Relaxed structures: Fm-3m CaS(100) on R-3m Ba3V2O8(01-12)

6 cells of CaS(100) on 2 of Ba3V2O8(01-12), with [011] along [01-1-1]; the film is strained by −2.5% and −4.6% in the plane and +1.3% along its normal. The learned potential PET-MAD placed the film on the substrate, for up to three pairs of terminations. DFT then relaxed up to 6 Å on each side of the interface, with the rest of the substrate held and the rest of the film rigid, and the same atoms of each slab alone.

The interface (24 Ba, 42 Ca, 64 O, 42 S and 16 V atoms), relaxed in r2SCAN+rVV10:
188
Lattice="0 7.8337 0 -11.5015 0 0 0 0 51.2" pbc="T T F"
O -5.763 6.183 6.837
O -0.013 6.183 6.837
Ba -8.633 5.485 7.406
Ba -2.883 5.485 7.406
O -5.784 1.034 7.646
O -0.033 1.034 7.646
V -5.761 7.279 8.128
V -0.01 7.279 8.128
O -10.039 3.849 8.937
O -4.289 3.849 8.937
O -7.213 3.852 8.942
O -1.462 3.852 8.942
O -10.054 7.022 9.075
O -7.199 7.007 9.097
O -4.303 7.022 9.075
O -1.448 7.007 9.097
Ba -8.619 1.533 9.167
Ba -2.868 1.533 9.167
V -5.751 3.64 9.814
V 0 3.64 9.814
O -5.75 2.114 10.573
O 0.001 2.114 10.573
Ba -8.625 5.387 10.922
Ba -2.874 5.387 10.922
O -5.751 4.824 11.061
O 0 4.824 11.061
O -8.628 0.279 11.493
O -2.877 0.279 11.493
Ba -5.75 7.557 11.651
Ba 0.001 7.557 11.651
O -8.625 3.012 11.991
O -2.874 3.012 11.991
V -8.626 1.482 12.716
V -2.875 1.482 12.716
O -10.025 5.928 13.41
O -7.227 5.928 13.41
O -4.274 5.928 13.41
O -1.476 5.928 13.41
Ba -5.751 3.612 13.553
Ba 0 3.612 13.553
O -10.025 1.297 13.695
O -7.227 1.297 13.695
O -4.274 1.297 13.695
O -1.476 1.297 13.695
V -8.626 5.742 14.389
V -2.875 5.742 14.389
O -8.626 4.199 15.111
O -2.875 4.199 15.111
Ba -5.751 7.494 15.402
Ba 0 7.494 15.402
O -8.626 6.955 15.605
O -2.875 6.955 15.605
O -5.751 2.38 16.011
O 0 2.38 16.011
Ba -8.626 1.841 16.214
Ba -2.875 1.841 16.214
O -5.751 5.136 16.505
O 0 5.136 16.505
V -5.751 3.593 17.227
V 0 3.593 17.227
O -10.102 0.205 17.921
O -7.15 0.205 17.921
O -4.352 0.205 17.921
O -1.399 0.205 17.921
Ba -8.626 5.723 18.063
Ba -2.875 5.723 18.063
O -10.102 3.407 18.206
O -7.15 3.407 18.206
O -4.352 3.407 18.206
O -1.399 3.407 18.206
V -5.751 0.019 18.9
V 0 0.019 18.9
O -5.75 6.298 19.564
O 0 6.316 19.618
Ba -8.602 1.76 19.979
Ba -2.899 1.76 19.979
O -5.75 1.196 20.144
O -0.001 1.233 20.131
O -8.686 4.491 20.516
O -2.814 4.492 20.517
Ba 0 3.934 20.709
Ba -5.75 3.977 20.671
O -8.821 7.227 21.058
O -2.678 7.228 21.064
V -8.675 5.68 21.76
V -2.824 5.679 21.763
O -7.257 2.32 22.382
O -4.241 2.32 22.381
Ba -0.002 7.712 22.4
Ba -5.748 0.015 22.631
O -7.173 5.555 22.553
O -4.326 5.554 22.555
O -10.091 5.398 22.692
O -1.409 5.395 22.694
O -10.012 2.098 22.841
O -1.487 2.099 22.85
V -8.446 2.041 23.598
V -3.055 2.043 23.602
Ba -5.752 4.024 24.149
O -8.015 0.535 24.282
O -3.489 0.537 24.284
Ba -11.492 3.874 24.333
O -8.279 3.311 24.708
O -3.231 3.311 24.712
Ca -7.757 7.758 26.564
Ca -3.753 7.759 26.565
S -5.755 5.748 26.747
S -5.755 1.867 26.845
S -9.677 5.71 26.931
S -1.835 5.711 26.935
Ca -7.801 3.74 27.008
Ca -3.709 3.74 27.01
S -9.712 1.818 27.12
S -1.8 1.817 27.124
Ca -0.005 7.671 27.277
Ca -0.006 3.779 27.561
Ca -5.756 1.796 29.788
Ca -5.756 5.755 29.793
S -7.663 7.687 29.849
S -7.667 3.777 29.88
S -3.844 3.777 29.881
Ca -9.543 5.755 29.946
Ca -1.969 5.755 29.946
S -3.849 7.687 29.85
Ca -9.554 1.786 29.967
Ca -1.957 1.786 29.968
S -0.005 7.67 30.008
S -0.005 3.785 30.125
S -9.589 1.812 32.807
S -5.756 1.812 32.807
S -1.922 1.812 32.807
Ca -7.673 3.771 32.807
Ca -3.839 3.771 32.807
Ca -0.005 3.771 32.807
S -9.589 5.729 32.807
S -5.756 5.729 32.807
S -1.922 5.729 32.807
Ca -7.673 7.688 32.807
Ca -3.839 7.688 32.807
Ca -0.005 7.688 32.807
Ca -9.589 1.812 35.686
Ca -5.756 1.812 35.686
Ca -1.922 1.812 35.686
S -7.673 3.771 35.686
S -3.839 3.771 35.686
S -0.005 3.771 35.686
Ca -9.589 5.729 35.686
Ca -5.756 5.729 35.686
Ca -1.922 5.729 35.686
S -7.673 7.688 35.686
S -3.839 7.688 35.686
S -0.005 7.688 35.686
S -9.589 1.812 38.565
S -5.756 1.812 38.565
S -1.922 1.812 38.565
Ca -7.673 3.771 38.565
Ca -3.839 3.771 38.565
Ca -0.005 3.771 38.565
S -9.589 5.729 38.565
S -5.756 5.729 38.565
S -1.922 5.729 38.565
Ca -7.673 7.688 38.565
Ca -3.839 7.688 38.565
Ca -0.005 7.688 38.565
S -7.669 3.771 41.418
S -3.836 3.771 41.418
S -0.002 3.771 41.418
S -7.669 7.688 41.418
S -3.836 7.688 41.418
S -0.002 7.688 41.418
Ca -9.586 1.813 41.451
Ca -5.752 1.813 41.451
Ca -1.918 1.813 41.451
Ca -9.586 5.729 41.451
Ca -5.752 5.729 41.451
Ca -1.918 5.729 41.451
Ca -7.669 3.769 44.25
Ca -3.835 3.769 44.25
Ca -0.001 3.769 44.25
Ca -7.669 7.686 44.25
Ca -3.835 7.686 44.25
Ca -0.001 7.686 44.25
S -9.586 1.811 44.337
S -5.752 1.811 44.337
S -1.918 1.811 44.337
S -9.586 5.728 44.337
S -5.752 5.728 44.337
S -1.918 5.728 44.337

The strained slab of Fm-3m CaS(100) alone (42 Ca and 42 S atoms), relaxed in r2SCAN+rVV10:
84
Lattice="0 7.8337 0 -11.5015 0 0 0 0 30.72" pbc="T T F"
S -9.587 1.8 6.707
S -5.754 1.8 6.707
S -1.92 1.8 6.708
S -9.587 5.717 6.707
S -5.754 5.717 6.707
S -1.92 5.717 6.706
Ca -7.671 3.758 6.804
Ca -3.837 3.758 6.804
Ca -0.003 3.759 6.804
Ca -7.671 7.675 6.804
Ca -3.837 7.675 6.804
Ca -0.003 7.675 6.804
Ca -9.589 1.801 9.596
Ca -5.755 1.801 9.596
Ca -1.921 1.801 9.596
S -7.672 3.759 9.618
S -3.838 3.76 9.618
S -0.004 3.76 9.618
Ca -9.588 5.718 9.596
Ca -5.755 5.718 9.596
Ca -1.921 5.718 9.596
S -7.672 7.676 9.618
S -3.838 7.676 9.618
S -0.004 7.676 9.618
S -9.589 1.802 12.479
S -5.755 1.802 12.479
S -1.921 1.802 12.479
Ca -7.672 3.761 12.479
Ca -3.838 3.761 12.479
Ca -0.004 3.761 12.479
S -9.589 5.719 12.479
S -5.755 5.719 12.479
S -1.921 5.719 12.479
Ca -7.672 7.678 12.479
Ca -3.838 7.678 12.479
Ca -0.004 7.678 12.479
Ca -9.589 1.802 15.358
Ca -5.755 1.802 15.358
Ca -1.921 1.802 15.358
S -7.672 3.761 15.358
S -3.838 3.761 15.358
S -0.004 3.761 15.358
Ca -9.589 5.719 15.358
Ca -5.755 5.719 15.358
Ca -1.921 5.719 15.358
S -7.672 7.678 15.358
S -3.838 7.678 15.358
S -0.004 7.678 15.358
S -9.589 1.802 18.237
S -5.755 1.802 18.237
S -1.921 1.802 18.237
Ca -7.672 3.761 18.237
Ca -3.838 3.761 18.237
Ca -0.004 3.761 18.237
S -9.589 5.719 18.237
S -5.755 5.719 18.237
S -1.921 5.719 18.237
Ca -7.672 7.678 18.237
Ca -3.838 7.678 18.237
Ca -0.004 7.678 18.237
Ca -9.585 1.803 21.123
Ca -5.751 1.803 21.123
Ca -1.918 1.803 21.123
S -7.669 3.761 21.091
S -3.835 3.761 21.091
S -0.001 3.761 21.091
Ca -9.585 5.72 21.123
Ca -5.751 5.72 21.123
Ca -1.918 5.72 21.123
S -7.669 7.678 21.091
S -3.835 7.678 21.091
S -0.001 7.678 21.091
Ca -7.669 3.759 23.922
Ca -3.835 3.759 23.922
Ca -0.001 3.759 23.922
Ca -7.669 7.676 23.922
Ca -3.835 7.676 23.922
Ca -0.001 7.676 23.922
S -9.585 1.801 24.009
S -5.752 1.801 24.009
S -1.918 1.801 24.009
S -9.585 5.718 24.009
S -5.752 5.718 24.009
S -1.918 5.718 24.009
